Relaxed point defects in HgSbAs (R3m)

Each is one defect in a periodic cell, named by the atoms that it adds and removes. Nearby atoms may have rearranged, and its site needn't be the most stable one. Unless it was free, the lattice is the bulk crystal's, which may come from another functional.

One interstitial H atom (As12HHg12Sb12), relaxed in r2SCAN+rVV10 with the lattice free:
37
Lattice="7.7422 0 0 -11.6134 -6.707 0.0325 -23.2267 -13.3215 -19.7202" pbc="T T T"
Sb -27.123 -17.488 -17.614
Sb -23.252 -17.743 -17.186
Sb -21.401 -14.293 -17
Sb -17.36 -14.293 -17
As -28.955 -16.668 -15.822
As -25.291 -16.668 -15.822
As -19.381 -13.215 -15.616
As -15.509 -13.273 -15.331
H -23.252 -14.534 -14.405
Hg -27.123 -15.644 -13.242
Hg -11.638 -9.752 -13.188
Hg -17.451 -12.229 -13.142
Hg -13.568 -12.229 -13.142
Sb -23.252 -13.459 -10.484
Sb -19.381 -13.431 -10.453
Sb -17.405 -10.037 -10.432
Sb -13.614 -10.037 -10.432
As -21.336 -12.302 -8.994
As -17.425 -12.302 -8.994
As -11.638 -8.955 -8.964
As -7.767 -8.906 -8.897
Hg -9.781 -7.742 -6.56
Hg -5.753 -7.742 -6.56
Hg -7.767 -4.499 -6.596
Hg -3.896 -4.539 -6.582
Sb -11.638 -8.934 -3.853
Sb -7.767 -8.934 -3.937
Sb -5.836 -5.554 -3.856
Sb -1.956 -5.554 -3.856
As -9.685 -7.816 -2.402
As -5.85 -7.816 -2.402
As -3.896 -4.421 -2.399
As -0.025 -4.424 -2.341
Hg -11.638 -6.747 -0.084
Hg -1.895 -3.167 -0.085
Hg 1.845 -3.167 -0.085
Hg -7.767 -6.708 0.008

One interstitial F atom (As25FHg25Sb25), relaxed in r2SCAN+rVV10 with the lattice free:
76
Lattice="9.6093 5.5479 -6.766 0 11.0959 6.766 9.6093 -5.5479 6.766" pbc="T T T"
Sb 7.701 4.389 -4.299
Sb 9.644 7.755 -4.299
Sb 11.663 4.345 -3.961
As 9.588 5.543 -2.771
As 3.938 2.163 -2.419
As 11.463 2.163 -2.419
As 13.453 5.61 -2.419
As 9.691 12.127 -2.419
As 15.321 2.234 -1.905
Hg 7.701 6.633 -0.335
Hg 6.037 3.303 -0.218
Hg 9.364 3.303 -0.218
Hg 11.416 6.857 -0.218
Hg 9.753 9.739 -0.218
Hg 2.564 3.668 -0.025
Hg 12.837 3.668 -0.025
Hg 7.701 12.564 -0.025
F 17.31 1.085 1.372
Sb 5.775 5.522 2.313
Sb 9.626 5.522 2.313
Sb 7.701 8.856 2.313
Sb 15.366 2.207 2.467
Sb 3.865 2.12 2.589
Sb 7.701 2.067 2.55
Sb 11.536 2.12 2.589
Sb 1.874 5.568 2.589
Sb 13.527 5.568 2.589
Sb 3.746 8.916 2.55
Sb 11.655 8.916 2.55
Sb 5.71 12.212 2.589
Sb 9.692 12.212 2.589
Sb 13.347 -1.203 2.805
Sb 17.31 5.661 2.805
Sb 5.835 -1.241 3.137
Sb 9.566 -1.241 3.137
Sb 15.453 8.954 3.137
Sb 13.587 12.186 3.137
As 7.701 6.633 3.797
As 5.809 3.368 3.909
As 9.592 3.368 3.909
As 3.927 6.628 3.909
As 11.474 6.628 3.909
As 5.818 9.904 3.909
As 9.583 9.904 3.909
As 15.422 -0.005 3.995
As 1.972 3.325 4.038
As 13.429 3.325 4.038
As 17.31 3.265 3.995
As 7.701 13.248 4.038
As 11.557 0.062 4.347
As 15.32 6.579 4.347
As 7.701 0.137 4.459
As 2.075 9.881 4.459
As 13.326 9.881 4.459
As 9.69 -3.314 4.861
As 17.31 9.884 4.861
Hg 13.594 1.31 6.547
Hg 15.258 4.191 6.547
Hg 4.232 4.63 6.711
Hg 11.169 4.63 6.711
Hg 7.701 4.651 6.739
Hg 5.984 7.624 6.739
Hg 9.417 7.624 6.739
Hg 7.701 10.638 6.711
Hg 5.778 1.732 6.778
Hg 9.624 1.732 6.778
Hg 2.495 7.418 6.778
Hg 12.906 7.418 6.778
Hg 4.418 10.749 6.778
Hg 10.983 10.749 6.778
Hg 7.701 -1.767 6.854
Hg 0.426 10.833 6.854
Hg 14.975 10.833 6.854
Sb 9.558 3.406 9.903
Sb 11.423 6.638 9.903
Sb 7.701 6.633 10.243

One interstitial N atom (As25Hg25NSb25), relaxed in r2SCAN+rVV10 with the lattice free:
76
Lattice="9.5972 5.5249 -6.7324 -0.0139 11.0739 6.7324 9.6844 -5.5913 6.8082" pbc="T T T"
Sb 11.49 4.387 -4.315
Sb 9.537 7.665 -3.692
Sb 7.582 4.473 -3.083
As 11.663 8.784 -2.529
As 7.971 1.947 -2.341
As 9.964 5.399 -2.341
As 3.886 2.137 -2.028
As 7.757 8.842 -2.028
As 5.257 5.815 -1.327
N 6.827 4.909 -1.232
Hg 10.069 10.218 -0.199
Hg 12.03 6.318 -0.112
Hg 15.171 6.347 -0.148
Hg 6.108 2.649 0.044
Hg 10.34 2.881 -0.015
Hg 13.634 3.122 -0.04
Hg 8.424 6.662 0.044
Hg 15.152 0.102 0.059
Hg 16.929 3.046 0.073
Hg 18.576 -0.009 0.228
Sb 5.924 -1.192 2.285
Sb 11.659 8.741 2.284
Sb 13.57 12.082 2.284
Sb 3.865 2.194 2.436
Sb 7.697 8.832 2.436
Sb 9.596 12.205 2.417
Sb 5.876 5.458 2.466
Sb 15.487 8.714 2.526
Sb 7.893 2.137 2.614
Sb 1.903 5.416 2.589
Sb 9.76 5.372 2.614
Sb 3.925 8.919 2.589
Sb 9.815 -1.15 2.893
Sb 17.328 5.272 2.948
Sb 13.568 5.351 2.893
Sb 5.781 12.258 3.04
Sb 11.687 2.103 3.173
Sb 13.572 -1.084 3.516
Sb 15.389 2.064 3.516
As 3.969 -0.119 3.761
As 9.752 9.898 3.761
As 13.499 9.911 3.842
As 11.659 13.185 3.799
As 3.916 6.589 3.92
As 7.646 -0.109 4.038
As 5.835 3.227 3.951
As 7.787 6.609 3.951
As 11.582 6.708 4.038
As 0.044 6.666 4.06
As 1.914 9.905 4.06
As 5.875 9.857 4.203
As 9.626 -3.437 4.264
As 15.454 6.658 4.264
As 9.617 3.298 4.358
As 11.43 -0.071 4.733
As 13.441 3.412 4.733
Hg 4.146 4.375 6.442
Hg 5.949 7.498 6.442
Hg 7.495 4.523 6.527
Hg 2.083 7.648 6.454
Hg 3.836 10.52 6.534
Hg 9.739 8.037 6.584
Hg 8.194 10.773 6.621
Hg 11.764 10.982 6.693
Hg 8.662 1.229 6.752
Hg 10.931 5.16 6.752
Hg 13.477 8.166 6.806
Hg 11.151 -2.747 6.899
Hg 15.619 4.992 6.899
Hg 11.769 2.056 7.031
Hg 16.947 8.267 6.96
Sb 9.659 3.274 9.317
Sb 7.848 6.581 9.258
Sb 11.749 6.708 9.681
As 5.817 7.703 10.574
As 7.721 4.393 10.79

One interstitial O atom (As25Hg25OSb25), relaxed in r2SCAN+rVV10 with the lattice free:
76
Lattice="9.6254 5.5572 -6.6928 0 11.1144 6.6927 9.6254 -5.5572 6.6928" pbc="T T T"
Sb 7.838 4.36 -4.295
Sb 11.416 4.36 -4.295
Sb 9.627 7.907 -3.889
As 7.712 2.221 -2.665
As 11.542 2.221 -2.665
As 9.627 5.538 -2.665
As 5.758 5.56 -2.644
As 13.496 5.56 -2.644
As 3.852 2.292 -2.366
As 15.403 2.292 -2.366
As 7.635 8.846 -2.366
As 11.619 8.846 -2.366
As 9.627 12.157 -1.911
Hg 9.627 3.327 -0.339
Hg 5.85 3.568 -0.211
Hg 13.405 3.568 -0.211
Hg 7.53 6.478 -0.211
Hg 11.725 6.478 -0.211
Hg 4.404 0.311 0
Hg 14.85 0.311 0
Hg 9.627 9.358 0
O 9.627 14.441 1.649
Sb 7.687 2.207 2.246
Sb 11.567 2.207 2.246
Sb 9.627 5.567 2.246
Sb 9.627 12.375 2.398
Sb 9.627 -1.247 2.505
Sb 5.666 5.614 2.505
Sb 13.588 5.614 2.505
Sb 5.75 -1.179 2.6
Sb 13.504 -1.179 2.6
Sb 3.787 2.222 2.6
Sb 15.468 2.222 2.6
Sb 7.664 8.937 2.6
Sb 11.591 8.937 2.6
Sb 5.661 12.151 2.804
Sb 13.594 12.151 2.804
Sb 1.869 5.646 3.083
Sb 17.385 5.646 3.083
Sb 3.74 8.886 3.083
Sb 15.515 8.886 3.083
As 9.627 3.327 3.707
As 7.741 0.061 3.858
As 11.513 0.061 3.858
As 5.856 3.326 3.858
As 13.399 3.326 3.858
As 7.742 6.593 3.858
As 11.513 6.593 3.858
As 9.627 9.974 4.049
As 5.844 9.957 4.327
As 13.411 9.957 4.327
As 9.627 -3.19 4.414
As 3.983 6.585 4.414
As 15.271 6.585 4.414
As 1.98 10.026 4.781
As 17.275 10.026 4.781
Hg 7.947 11.05 6.481
Hg 11.307 11.05 6.481
Hg 6.136 1.311 6.624
Hg 13.118 1.311 6.624
Hg 9.627 7.358 6.624
Hg 7.661 -1.6 6.702
Hg 11.594 -1.6 6.702
Hg 9.627 1.342 6.662
Hg 4.377 4.087 6.702
Hg 14.877 4.087 6.702
Hg 7.908 4.319 6.662
Hg 11.347 4.319 6.662
Hg 6.344 7.493 6.702
Hg 12.911 7.493 6.702
Hg 9.627 -5.083 6.789
Hg 2.344 7.532 6.789
Hg 16.91 7.532 6.789
Sb 7.757 6.563 9.775
Sb 11.498 6.563 9.775
Sb 9.627 3.327 10.072

One interstitial B atom (As25BHg25Sb25), relaxed in r2SCAN+rVV10 with the lattice free:
76
Lattice="9.5739 5.5046 -6.8601 -0.0699 11.0273 6.775 9.4842 -5.5335 6.7092" pbc="T T T"
Sb 11.296 4.378 -4.486
Sb 9.335 7.677 -4.142
B 7.609 4.401 -3.608
As 11.521 2.261 -2.856
As 9.364 5.325 -2.884
As 7.663 2.457 -2.733
As 5.997 5.301 -2.541
As 9.629 12.124 -2.483
As 7.803 8.758 -2.194
Hg 7.436 0.222 -0.229
Hg 5.786 3.147 -0.232
Hg 15.141 6.444 -0.178
Hg 13.406 9.539 -0.185
Hg 9.837 3.46 -0.146
Hg 13.269 3.757 -0.087
Hg 3.704 5.96 -0.073
Hg 11.654 6.567 -0.074
Hg 8.99 13.485 -0.053
Hg 11.506 0.599 -0.048
Hg 14.986 1.155 -0.045
Hg 8.17 6.269 -0.045
Hg 10.211 9.67 -0.001
Hg 5.975 9.726 0.15
Sb 3.732 2.179 2.246
Sb 5.634 -1.151 2.291
Sb 9.559 -1.065 2.413
Sb 7.693 2.241 2.45
Sb 5.771 5.516 2.446
Sb 13.285 11.938 2.543
Sb 13.413 -1.045 2.625
Sb 1.771 5.483 2.59
Sb 3.786 8.813 2.599
Sb 5.742 12.2 2.564
Sb 9.447 12.077 2.704
Sb 7.693 8.78 2.841
Sb 11.504 2.268 2.986
Sb 9.652 5.504 3.021
Sb 15.138 8.662 3.008
Sb 15.26 2.218 3.111
Sb 17.029 5.44 3.052
Sb 11.44 8.731 3.178
Sb 13.366 5.453 3.399
As 3.713 -0.013 3.777
As 7.534 -0.039 3.82
As 5.629 3.233 3.814
As 1.918 3.179 3.939
As 3.812 6.523 3.98
As 3.76 13.215 4.035
As 1.848 9.94 4.088
As 5.677 9.958 4.139
As 17.163 9.973 4.128
As 11.385 -0.107 4.173
As 9.395 3.195 4.332
As 7.514 6.52 4.254
As 9.45 10.008 4.454
As 13.368 10.035 4.467
As 13.336 3.123 4.764
As 11.374 6.588 4.808
As 15.338 6.632 4.76
Hg 11.09 -2.304 6.537
Hg 5.579 7.632 6.534
Hg 3.647 11.007 6.468
Hg 9.548 -5.121 6.558
Hg 7.481 -1.961 6.646
Hg 2.476 7.804 6.601
Hg 9.026 0.797 6.666
Hg 7.069 3.966 6.692
Hg 9.089 7.839 6.671
Hg 11.089 4.102 6.79
Hg 13.427 8.035 6.822
Sb 16.528 9.777 7.639
Sb 7.501 6.503 9.241
Sb 11.334 6.579 9.225
Sb 9.364 3.195 9.446
As 5.634 7.734 10.691
As 9.408 7.714 10.674

One interstitial C atom (As25CHg25Sb25), relaxed in r2SCAN+rVV10 with the lattice free:
76
Lattice="9.5165 5.4466 -6.9523 0 10.9431 6.9931 9.5164 -5.4466 6.9523" pbc="T T T"
Sb 9.492 7.504 -4.45
Sb 11.454 4.406 -3.859
C 7.615 4.413 -3.696
As 7.615 2.546 -2.904
As 6.063 5.371 -2.756
As 9.167 5.371 -2.756
As 9.533 11.996 -2.688
As 3.873 2.159 -2.468
As 11.357 2.159 -2.468
As 13.209 5.638 -2.217
As 15.133 2.164 -1.931
Hg 7.615 6.97 -0.27
Hg 11.054 7.044 -0.197
Hg 9.63 9.876 -0.181
Hg 6.074 3.04 -0.058
Hg 9.156 3.04 -0.058
Hg 7.615 12.363 -0.027
Hg 17.132 3.365 0.147
Hg 3.076 3.83 0.097
Hg 12.154 3.83 0.097
Hg 10.21 14.647 0.296
Sb 17.132 -0.692 1.056
Sb 5.75 5.516 2.398
Sb 9.48 5.516 2.398
Sb 15.255 2.057 2.502
Sb 1.834 5.56 2.541
Sb 13.397 5.56 2.541
Sb 7.615 8.871 2.529
Sb 17.132 5.642 2.64
Sb 5.666 12.199 2.734
Sb 9.565 12.199 2.734
Sb 3.829 2.093 2.803
Sb 11.401 2.093 2.803
Sb 3.753 8.925 2.774
Sb 11.477 8.925 2.774
Sb 7.615 2.038 2.953
Sb 13.293 -1.041 3.093
Sb 15.259 8.918 3.054
Sb 13.446 12.118 3.22
Sb 5.72 -1.083 3.517
Sb 9.51 -1.083 3.517
As 17.132 3.298 3.925
As 1.836 3.332 4.049
As 13.394 3.332 4.049
As 3.856 6.551 3.985
As 7.615 6.623 3.952
As 11.374 6.551 3.985
As 5.69 3.462 4.117
As 9.541 3.462 4.117
As 5.807 9.943 4.166
As 9.423 9.943 4.166
As 15.214 6.55 4.265
As 1.96 9.83 4.57
As 13.27 9.83 4.57
As 11.537 0.191 4.736
As 17.132 9.821 4.728
As 7.615 0.202 4.943
As 9.613 -3.282 5.021
Hg 13.693 1.597 6.755
Hg 3.879 4.308 6.827
Hg 11.351 4.308 6.827
Hg 15.117 4.429 6.772
Hg 7.615 4.692 6.938
Hg 2.54 6.971 6.899
Hg 12.69 6.971 6.899
Hg 5.899 7.5 6.92
Hg 9.332 7.5 6.92
Hg 5.722 1.832 6.962
Hg 9.508 1.832 6.962
Hg 7.615 10.713 7.051
Hg 14.536 9.2 7.248
Hg 4.363 10.355 7.153
Hg 10.867 10.355 7.153
Sb 9.488 3.471 10.006
Sb 11.3 6.671 10.173
Sb 7.615 6.749 10.488

One interstitial Co atom (As25CoHg25Sb25), relaxed in r2SCAN+rVV10 with the lattice free:
76
Lattice="9.5951 5.5397 -6.7488 0 11.0795 6.7488 9.5951 -5.5397 6.7488" pbc="T T T"
Sb 11.38 4.456 -3.874
Sb 9.551 7.623 -3.874
Sb 7.636 4.406 -3.546
As 11.573 2.134 -2.592
As 13.485 5.473 -2.576
As 11.485 8.938 -2.576
As 7.637 8.951 -2.592
Co 5.765 3.325 -2.158
As 9.636 5.561 -2.146
As 3.722 2.146 -1.896
As 7.808 2.146 -1.896
As 5.765 5.685 -1.896
Hg 11.785 6.801 -0.168
Hg 13.651 2.917 -0.102
Hg 17.069 2.917 -0.102
Hg 9.354 10.36 -0.102
Hg 11.063 13.319 -0.102
Hg 10.173 3.283 0.043
Hg 7.932 7.164 0.043
Hg 5.765 3.325 0.404
Sb 15.36 8.865 2.195
Sb 13.449 5.444 2.39
Sb 17.271 5.444 2.39
Sb 11.442 8.921 2.39
Sb 13.353 12.231 2.39
Sb 5.765 -1.084 2.522
Sb 1.946 5.53 2.522
Sb 9.583 5.53 2.522
Sb 3.817 2.201 2.757
Sb 7.712 2.201 2.757
Sb 5.765 5.574 2.757
Sb 9.745 -1.084 2.875
Sb 15.36 1.974 2.875
Sb 11.574 2.083 2.875
Sb 3.936 8.977 2.875
Sb 7.593 8.977 2.875
Sb 9.392 12.311 2.875
Sb 13.488 -1.134 3.203
Sb 5.765 12.244 3.203
As 15.36 6.697 3.771
As 13.482 9.949 3.771
As 11.579 6.682 3.861
As 9.552 -3.406 4.157
As 7.639 -0.066 4.173
As 5.765 3.325 4.242
As 9.64 3.398 4.173
As 13.488 3.411 4.157
As 3.765 6.645 4.173
As 7.765 6.645 4.173
As 1.829 9.971 4.157
As 9.701 9.971 4.157
As 11.488 0.021 4.603
As 5.765 9.934 4.603
Hg 5.765 0.998 6.527
Hg 3.749 4.489 6.527
Hg 7.781 4.489 6.527
Hg 9.34 1.261 6.581
Hg 11.77 4.82 6.647
Hg 5.765 7.454 6.581
Hg 10.062 7.779 6.647
Hg 13.643 7.874 6.634
Hg 17.076 7.874 6.634
Hg 15.36 10.847 6.634
Hg 15.36 4.983 6.695
Hg 11.998 10.806 6.695
Hg 18.722 10.806 6.695
Hg 10.952 -2.256 6.792
Hg 13.192 1.624 6.792
Hg 3.524 10.608 6.792
Hg 8.005 10.608 6.792
Sb 9.683 3.381 9.139
Sb 7.772 6.691 9.139
Sb 11.732 6.771 9.623
As 7.642 4.41 10.52
As 9.546 1.143 10.61
As 5.765 7.691 10.61
